Relaxed structures: Pm-3m Ti3InN(111) on R-3m GeSb2Te4(0001)

4 cells of Ti3InN(111) on 7 of GeSb2Te4(0001), with [01-1] along [41-50]; the film is strained by −4.6% and −4.6% in the plane and +5.0% along its normal. The learned potential PET-MAD placed the film on the substrate, for up to three pairs of terminations. DFT then relaxed up to 6 Å on each side of the interface, with the rest of the substrate held and the rest of the film rigid, and the same atoms of each slab alone.

The interface (14 Ge, 20 In, 20 N, 28 Sb, 56 Te and 60 Ti atoms), relaxed in r2SCAN+rVV10:
198
Lattice="-2.1299 11.0674 0 -8.5197 -7.3783 0 0 0 51.84" pbc="T T F"
Te -8.518 -4.918 6.705
Te -6.388 -1.229 6.705
Te -2.128 -1.229 6.705
Te -8.518 2.46 6.705
Te -4.258 2.46 6.705
Te -6.388 6.149 6.705
Te -2.128 6.149 6.705
Sb -8.514 -2.457 8.405
Sb -4.254 -2.457 8.405
Sb -6.384 1.232 8.405
Sb -2.124 1.232 8.405
Sb -8.514 4.921 8.405
Sb -4.254 4.921 8.405
Sb -2.124 8.61 8.405
Te -8.518 -7.376 10.415
Te -6.388 -3.687 10.415
Te -8.518 0.002 10.415
Te -4.258 0.002 10.415
Te -6.388 3.691 10.415
Te -2.129 3.692 10.415
Te -4.259 7.381 10.415
Ge -8.52 -4.919 12.071
Ge -6.39 -1.23 12.071
Ge -2.13 -1.23 12.071
Ge -8.52 2.459 12.071
Ge -4.26 2.459 12.071
Ge -6.39 6.148 12.071
Ge -2.13 6.149 12.071
Te -8.52 -2.459 13.76
Te -4.26 -2.459 13.76
Te -6.39 1.23 13.76
Te -2.13 1.23 13.76
Te -8.52 4.919 13.76
Te -4.26 4.919 13.76
Te -2.13 8.608 13.76
Sb -6.39 -3.689 15.769
Sb -8.52 0 15.769
Sb -4.26 0 15.769
Sb 0 0 15.769
Sb -6.39 3.689 15.769
Sb -2.13 3.689 15.769
Sb -4.26 7.378 15.769
Te -8.52 -4.919 17.469
Te -6.39 -1.23 17.469
Te -2.13 -1.23 17.469
Te -8.52 2.459 17.469
Te -4.26 2.459 17.469
Te -6.39 6.148 17.469
Te -2.13 6.149 17.469
Te -8.52 -2.459 20.424
Te -4.26 -2.459 20.424
Te -6.39 1.23 20.424
Te -2.13 1.23 20.424
Te -8.52 4.919 20.424
Te -4.26 4.919 20.424
Te -2.13 8.608 20.424
Sb -6.39 -3.689 22.124
Sb -8.52 0 22.124
Sb -4.26 0 22.124
Sb 0 0 22.124
Sb -6.39 3.689 22.124
Sb -2.13 3.689 22.124
Sb -4.26 7.378 22.124
Te -8.52 -4.919 24.133
Te -6.39 -1.23 24.133
Te -2.13 -1.23 24.133
Te -8.52 2.459 24.133
Te -4.26 2.459 24.133
Te -6.39 6.148 24.133
Te -2.13 6.149 24.133
Ge -8.52 -2.459 25.821
Ge -4.26 -2.459 25.821
Ge -6.39 1.23 25.821
Ge -2.13 1.23 25.821
Ge -8.52 4.919 25.821
Ge -4.26 4.919 25.821
Ge -2.13 8.608 25.821
Te -4.262 0.009 27.369
Te -6.464 3.658 27.414
Te -8.502 -7.331 27.537
Te -6.317 -3.743 27.495
Te -8.582 -0.065 27.499
Te -2.136 3.719 27.54
Te -4.311 7.302 27.51
Sb -8.498 -4.934 29.093
Sb -7.711 2.01 29.417
Sb -7.271 -1.829 29.514
Sb -4.097 3.493 29.737
Sb -5.275 6.118 29.899
Sb -5.334 0.389 29.953
Te -2.069 3.783 31.825
Sb -2.623 -2.105 31.943
Te -2.764 6.727 31.929
Te -6.823 -5.835 32.022
Te -1.555 0.718 31.994
Te -5.702 -2.77 32.098
Te -7.995 -0.222 32.083
Te -6.428 2.962 32.124
Ti -8.395 -6.116 34.234
Ti -6.28 -4.313 34.246
Ti -6.8 -1.467 34.225
Ti -7.326 1.27 34.245
Ti -2.524 2.246 34.158
Ti -7.884 4.029 34.218
Ti -3.057 4.919 34.19
Ti -4.11 -2.422 34.289
Ti -9.463 -0.58 34.311
Ti -2.02 -0.598 34.302
In -4.646 0.343 34.335
In -9.996 2.173 34.33
In -5.733 5.87 34.347
Ti -3.631 7.713 34.258
In -8.863 -3.337 34.449
Ti -5.155 3.118 34.425
N -6.782 -5.843 35.562
N -2.52 -2.145 35.598
N -7.838 -0.276 35.575
N -3.513 3.415 35.579
In -5.708 -2.757 36.771
Ti -6.234 0.016 36.843
In -1.445 0.937 36.773
In -6.768 2.782 36.807
Ti -7.311 5.539 36.848
In -2.51 6.47 36.789
Ti -7.813 -4.624 36.876
Ti -8.344 -1.803 36.892
Ti -3.565 -0.925 36.889
Ti -8.887 0.932 36.871
Ti -4.079 1.874 36.876
Ti -9.43 3.698 36.854
Ti -1.953 3.707 36.855
Ti -4.605 4.617 36.885
Ti -5.17 7.395 36.886
Ti -3.055 9.232 36.875
N -8.891 -3.378 38.103
N -4.646 0.317 38.096
N -9.966 2.157 38.1
N -5.714 5.836 38.098
In -6.772 -5.842 39.382
Ti -4.643 -3.997 39.382
Ti -7.305 -3.075 39.382
In -2.513 -2.153 39.382
Ti -5.175 -1.23 39.382
In -7.838 -0.308 39.382
Ti -0.383 -0.308 39.382
Ti -3.045 0.614 39.382
Ti -5.708 1.537 39.382
Ti -8.37 2.459 39.382
Ti -0.915 2.459 39.382
In -3.578 3.381 39.382
Ti -6.24 4.303 39.382
Ti -1.448 5.226 39.382
Ti -4.11 6.148 39.382
Ti -1.98 7.992 39.382
N -5.708 -2.767 40.645
N -1.448 0.922 40.645
N -6.773 2.766 40.645
N -2.513 6.455 40.645
Ti -8.358 -6.144 41.885
Ti -6.244 -4.314 41.891
In -8.904 -3.378 41.867
Ti -4.098 -2.455 41.885
Ti -6.781 -1.524 41.885
Ti -9.423 -0.61 41.885
Ti -1.984 -0.625 41.891
In -4.644 0.311 41.867
Ti -7.309 1.219 41.891
In -9.969 2.155 41.867
Ti -2.522 2.165 41.885
Ti -5.163 3.079 41.885
Ti -7.846 4.01 41.885
Ti -3.049 4.908 41.891
In -5.709 5.845 41.867
Ti -3.587 7.699 41.885
N -6.773 -5.841 43.182
N -2.513 -2.152 43.182
N -7.838 -0.307 43.182
N -3.578 3.382 43.182
In -5.709 -2.765 44.284
In -1.449 0.924 44.284
In -6.774 2.768 44.284
In -2.514 6.458 44.284
Ti -7.826 -4.623 44.517
Ti -8.365 -1.832 44.511
Ti -3.566 -0.934 44.517
Ti -6.257 -0.004 44.511
Ti -8.891 0.911 44.517
Ti -4.105 1.857 44.511
Ti -9.43 3.701 44.511
Ti -1.997 3.685 44.511
Ti -4.631 4.6 44.517
Ti -7.322 5.529 44.511
Ti -5.17 7.391 44.511
Ti -3.062 9.218 44.511
N -8.904 -3.381 45.439
N -4.644 0.308 45.439
N -9.969 2.153 45.439
N -5.709 5.842 45.439

The strained slab of Pm-3m Ti3InN(111) alone (20 In, 20 N and 60 Ti atoms), relaxed in r2SCAN+rVV10:
100
Lattice="-2.1299 11.0674 0 -8.5197 -7.3783 0 0 0 25.6" pbc="T T F"
In -8.992 -3.604 7.108
In -4.732 0.085 7.105
In -10.057 1.929 7.107
In -5.797 5.619 7.107
Ti -8.457 -6.369 7.606
Ti -6.327 -4.518 7.63
Ti -4.198 -2.679 7.608
Ti -6.863 -1.754 7.61
Ti -9.522 -0.835 7.607
Ti -2.066 -0.828 7.632
Ti -7.391 1.017 7.631
Ti -2.603 1.934 7.611
Ti -5.263 2.855 7.608
Ti -7.929 3.779 7.608
Ti -3.132 4.706 7.63
Ti -3.669 7.468 7.61
N -7.931 -0.532 8.816
N -3.671 3.158 8.816
N -8.996 5.002 8.815
N -4.736 8.691 8.816
Ti -7.937 -4.822 10.047
Ti -8.468 -2.082 10.044
Ti -3.677 -1.133 10.047
Ti -6.321 -0.218 10.049
Ti -9.002 0.711 10.048
Ti -4.208 1.607 10.043
Ti -9.533 3.451 10.043
Ti -2.061 3.471 10.049
Ti -4.742 4.401 10.048
Ti -7.385 5.316 10.048
Ti -5.273 7.141 10.044
Ti -3.126 9.005 10.049
In -5.798 -2.985 10.062
In -1.538 0.704 10.063
In -6.864 2.549 10.062
In -2.603 6.238 10.062
N -8.994 -3.601 11.317
N -4.734 0.088 11.317
N -10.059 1.933 11.317
N -5.8 5.621 11.317
Ti -7.396 -3.292 12.584
Ti -5.266 -1.447 12.584
In -7.929 -0.525 12.584
Ti -3.136 0.397 12.584
Ti -5.799 1.32 12.584
Ti -8.461 2.242 12.584
Ti -1.006 2.242 12.584
In -3.669 3.164 12.584
Ti -6.331 4.087 12.584
In -8.994 5.009 12.584
Ti -1.539 5.009 12.584
Ti -4.201 5.931 12.584
Ti -6.864 6.853 12.584
Ti -2.071 7.776 12.584
In -4.734 8.698 12.584
Ti -2.604 10.543 12.584
N -5.799 -2.984 13.847
N -1.539 0.705 13.847
N -6.864 2.55 13.847
N -2.604 6.239 13.847
Ti -8.45 -6.36 15.088
Ti -6.335 -4.531 15.093
In -8.995 -3.595 15.07
Ti -4.19 -2.671 15.088
Ti -6.873 -1.741 15.087
Ti -9.514 -0.827 15.088
Ti -2.075 -0.842 15.093
In -4.735 0.094 15.07
Ti -7.4 1.002 15.093
In -10.06 1.939 15.07
Ti -2.613 1.948 15.087
Ti -5.255 2.862 15.088
Ti -7.938 3.793 15.087
Ti -3.14 4.692 15.093
In -5.8 5.628 15.07
Ti -3.678 7.482 15.087
N -7.929 -0.524 16.384
N -3.67 3.165 16.384
N -8.994 5.01 16.384
N -4.735 8.699 16.384
In -5.8 -2.982 17.486
In -1.54 0.707 17.486
In -6.865 2.552 17.486
In -2.605 6.241 17.486
Ti -7.917 -4.84 17.719
Ti -8.457 -2.049 17.713
Ti -3.657 -1.151 17.719
Ti -6.348 -0.221 17.714
Ti -8.982 0.694 17.719
Ti -4.197 1.64 17.713
Ti -9.522 3.485 17.713
Ti -2.088 3.468 17.714
Ti -4.722 4.383 17.719
Ti -7.413 5.313 17.714
Ti -5.262 7.174 17.713
Ti -3.153 9.002 17.714
N -8.995 -3.598 18.641
N -4.735 0.091 18.641
N -10.06 1.936 18.641
N -5.8 5.625 18.641

The interface (14 Ge, 20 In, 20 N, 28 Sb, 56 Te and 60 Ti atoms), relaxed in r2SCAN+rVV10:
198
Lattice="-2.1299 11.0674 0 -8.5197 -7.3783 0 0 0 51.84" pbc="T T F"
Te -8.518 -4.918 6.519
Te -6.388 -1.229 6.519
Te -2.128 -1.229 6.519
Te -8.518 2.46 6.519
Te -4.258 2.46 6.519
Te -6.388 6.149 6.519
Te -2.128 6.149 6.519
Sb -8.514 -2.457 8.219
Sb -4.254 -2.457 8.219
Sb -6.384 1.232 8.219
Sb -2.124 1.232 8.219
Sb -8.514 4.921 8.219
Sb -4.254 4.921 8.219
Sb -2.124 8.61 8.219
Te -8.518 -7.376 10.229
Te -6.388 -3.687 10.229
Te -8.518 0.002 10.229
Te -4.258 0.002 10.229
Te -6.388 3.691 10.229
Te -2.129 3.692 10.229
Te -4.259 7.381 10.229
Ge -8.52 -4.919 11.885
Ge -6.39 -1.23 11.885
Ge -2.13 -1.23 11.885
Ge -8.52 2.459 11.885
Ge -4.26 2.459 11.885
Ge -6.39 6.148 11.885
Ge -2.13 6.149 11.885
Te -8.52 -2.459 13.574
Te -4.26 -2.459 13.574
Te -6.39 1.23 13.574
Te -2.13 1.23 13.574
Te -8.52 4.919 13.574
Te -4.26 4.919 13.574
Te -2.13 8.608 13.574
Sb -6.39 -3.689 15.583
Sb -8.52 0 15.583
Sb -4.26 0 15.583
Sb 0 0 15.583
Sb -6.39 3.689 15.583
Sb -2.13 3.689 15.583
Sb -4.26 7.378 15.583
Te -8.52 -4.919 17.283
Te -6.39 -1.23 17.283
Te -2.13 -1.23 17.283
Te -8.52 2.459 17.283
Te -4.26 2.459 17.283
Te -6.39 6.148 17.283
Te -2.13 6.149 17.283
Te -8.52 -2.459 20.238
Te -4.26 -2.459 20.238
Te -6.39 1.23 20.238
Te -2.13 1.23 20.238
Te -8.52 4.919 20.238
Te -4.26 4.919 20.238
Te -2.13 8.608 20.238
Sb -6.39 -3.689 21.938
Sb -8.52 0 21.938
Sb -4.26 0 21.938
Sb 0 0 21.938
Sb -6.39 3.689 21.938
Sb -2.13 3.689 21.938
Sb -4.26 7.378 21.938
Te -8.52 -4.919 23.947
Te -6.39 -1.23 23.947
Te -2.13 -1.23 23.947
Te -8.52 2.459 23.947
Te -4.26 2.459 23.947
Te -6.39 6.148 23.947
Te -2.13 6.149 23.947
Ge -8.52 -2.459 25.636
Ge -4.26 -2.459 25.636
Ge -6.39 1.23 25.636
Ge -2.13 1.23 25.636
Ge -8.52 4.919 25.636
Ge -4.26 4.919 25.636
Ge -2.13 8.608 25.636
Te -8.501 -7.288 27.265
Te -8.624 -0.001 27.259
Te -4.27 0.001 27.252
Te -6.307 3.655 27.338
Te -2.109 3.693 27.273
Te -4.228 7.425 27.285
Te -6.432 -3.739 27.356
Sb -8.416 -4.832 29.065
Sb -2.246 -1.489 29.213
Sb -6.523 -1.126 29.297
Sb -8.618 2.48 29.36
Sb -4.617 2.847 29.608
Sb -1.184 6.021 29.566
Sb -5.996 5.559 29.678
Te -4.37 -2.476 30.755
Te -2.056 8.527 30.934
Te -6.562 1.291 31.047
Te -8.438 4.838 30.995
Te -7.453 -2.967 32.438
Te -3.056 0.741 32.371
Te -4.208 6.18 32.41
N -8.402 -6.064 33.739
N -5.286 3.17 33.731
N -4.19 -2.358 33.76
N -9.51 -0.473 33.752
Ti -8.439 -1.746 34.636
Ti -3.635 -0.783 34.612
Ti -1.529 1.027 34.602
Ti -4.164 1.934 34.593
Ti -4.718 4.719 34.644
Ti -5.226 7.45 34.635
Ti -7.908 -4.492 34.651
Ti -5.815 -2.669 34.654
Ti -8.967 1.071 34.697
Ti -6.896 2.856 34.678
Ti -9.47 3.758 34.687
Ti -2.607 6.551 34.651
In -6.32 0.113 34.821
In -2.056 3.793 34.829
In -7.383 5.628 34.825
In -3.109 9.331 34.81
N -3.112 0.733 35.933
N -7.394 -2.961 35.963
N -8.44 2.567 36.005
N -4.185 6.247 35.96
In -8.445 -6.043 37.243
In -4.185 -2.349 37.244
In -9.511 -0.505 37.247
In -5.253 3.179 37.239
Ti -6.325 -4.175 37.284
Ti -8.959 -3.269 37.291
Ti -6.848 -1.444 37.284
Ti -2.074 -0.493 37.264
Ti -4.697 0.415 37.262
Ti -7.386 1.34 37.295
Ti -2.599 2.235 37.279
Ti -10.034 2.261 37.294
Ti -7.915 4.093 37.3
Ti -3.138 5.044 37.291
Ti -5.764 5.959 37.287
Ti -3.663 7.784 37.275
N -6.304 0.109 38.531
N -2.059 3.796 38.526
N -7.38 5.651 38.533
N -3.13 9.338 38.529
Ti -6.848 -5.729 39.811
Ti -4.718 -3.884 39.811
In -7.381 -2.962 39.811
Ti -2.588 -2.039 39.811
Ti -5.251 -1.117 39.811
Ti -7.913 -0.195 39.811
Ti -0.458 -0.195 39.811
In -3.121 0.727 39.811
Ti -5.783 1.65 39.811
In -8.445 2.572 39.811
Ti -0.991 2.572 39.811
Ti -3.653 3.494 39.811
Ti -6.316 4.416 39.811
Ti -1.523 5.339 39.811
In -4.186 6.261 39.811
Ti -2.056 8.106 39.811
N -8.445 -6.037 41.06
N -4.185 -2.347 41.06
N -9.51 -0.503 41.06
N -5.25 3.186 41.06
Ti -7.919 -4.516 42.337
Ti -5.763 -2.646 42.339
Ti -8.457 -1.712 42.338
Ti -3.659 -0.827 42.337
In -6.311 0.118 42.27
Ti -8.984 1.017 42.337
Ti -1.503 1.043 42.339
Ti -4.197 1.977 42.338
Ti -6.828 2.887 42.339
Ti -9.521 3.822 42.338
In -2.052 3.807 42.27
Ti -4.724 4.706 42.337
In -7.376 5.652 42.27
Ti -2.568 6.576 42.339
Ti -5.262 7.511 42.338
In -3.117 9.341 42.27
N -7.381 -2.96 43.544
N -3.121 0.729 43.544
N -8.446 2.573 43.544
N -4.186 6.263 43.544
Ti -6.309 -4.171 44.763
Ti -8.956 -3.263 44.777
Ti -6.843 -1.429 44.762
Ti -2.049 -0.482 44.763
Ti -4.697 0.426 44.777
Ti -7.374 1.363 44.763
Ti -10.021 2.27 44.777
Ti -2.583 2.261 44.762
Ti -7.908 4.105 44.762
Ti -3.114 5.052 44.763
Ti -5.761 5.959 44.777
Ti -3.648 7.794 44.762
In -8.434 -6.029 45.434
In -4.174 -2.34 45.434
In -9.499 -0.495 45.434
In -5.239 3.194 45.434

The strained slab of Pm-3m Ti3InN(111) alone (20 In, 20 N and 60 Ti atoms), relaxed in r2SCAN+rVV10:
100
Lattice="-2.1299 11.0674 0 -8.5197 -7.3783 0 0 0 25.6" pbc="T T F"
N -8.434 -5.997 6.973
N -4.174 -2.308 6.973
N -9.499 -0.463 6.973
N -5.239 3.226 6.973
Ti -7.89 -4.428 7.874
Ti -5.804 -2.621 7.876
Ti -8.412 -1.718 7.876
Ti -3.63 -0.739 7.874
Ti -8.955 1.106 7.874
Ti -1.545 1.068 7.876
Ti -4.152 1.971 7.876
Ti -6.87 2.913 7.876
Ti -9.476 3.816 7.876
Ti -4.695 4.795 7.874
Ti -2.61 6.602 7.876
Ti -5.217 7.505 7.876
In -6.303 0.15 7.977
In -2.044 3.84 7.978
In -7.368 5.684 7.978
In -3.109 9.373 7.977
N -7.37 -2.926 9.184
N -3.11 0.764 9.184
N -8.435 2.608 9.184
N -4.175 6.297 9.184
In -8.436 -6.004 10.435
In -4.176 -2.314 10.435
In -9.501 -0.47 10.435
In -5.241 3.219 10.435
Ti -6.315 -4.149 10.488
Ti -8.955 -3.234 10.488
Ti -6.843 -1.406 10.491
Ti -2.055 -0.46 10.488
Ti -4.695 0.455 10.488
Ti -7.38 1.385 10.488
Ti -10.02 2.299 10.488
Ti -2.583 2.283 10.492
Ti -7.908 4.128 10.492
Ti -3.12 5.074 10.488
Ti -5.76 5.988 10.488
Ti -3.648 7.817 10.491
N -6.306 0.143 11.737
N -2.047 3.832 11.737
N -7.372 5.677 11.737
N -3.112 9.366 11.737
Ti -6.839 -5.7 13.017
Ti -4.709 -3.855 13.017
In -7.372 -2.933 13.017
Ti -2.579 -2.01 13.017
Ti -5.242 -1.088 13.017
Ti -7.904 -0.166 13.017
Ti -0.45 -0.166 13.017
In -3.112 0.756 13.017
Ti -5.774 1.679 13.017
In -8.437 2.601 13.017
Ti -0.982 2.601 13.017
Ti -3.644 3.523 13.017
Ti -6.307 4.445 13.017
Ti -1.515 5.368 13.017
In -4.177 6.29 13.017
Ti -2.047 8.135 13.017
N -8.436 -6.008 14.266
N -4.176 -2.318 14.266
N -9.501 -0.474 14.266
N -5.242 3.215 14.266
Ti -7.91 -4.487 15.543
Ti -5.755 -2.617 15.545
Ti -8.448 -1.683 15.544
Ti -3.65 -0.798 15.543
In -6.303 0.147 15.476
Ti -8.975 1.046 15.543
Ti -1.495 1.072 15.545
Ti -4.188 2.006 15.544
Ti -6.819 2.916 15.545
In -2.043 3.836 15.476
Ti -9.513 3.851 15.544
Ti -4.715 4.735 15.543
In -7.368 5.681 15.476
Ti -2.56 6.605 15.545
Ti -5.253 7.54 15.544
In -3.108 9.37 15.476
N -7.373 -2.931 16.75
N -3.113 0.758 16.75
N -8.438 2.602 16.75
N -4.178 6.292 16.75
Ti -6.3 -4.142 17.969
Ti -8.948 -3.234 17.983
Ti -6.834 -1.4 17.968
Ti -2.041 -0.453 17.969
Ti -4.688 0.455 17.983
Ti -7.365 1.392 17.969
Ti -10.013 2.299 17.983
Ti -2.574 2.29 17.968
Ti -7.899 4.134 17.968
Ti -3.105 5.081 17.969
Ti -5.753 5.989 17.983
Ti -3.639 7.823 17.968
In -8.425 -6 18.64
In -4.165 -2.311 18.64
In -9.49 -0.466 18.64
In -5.23 3.223 18.64
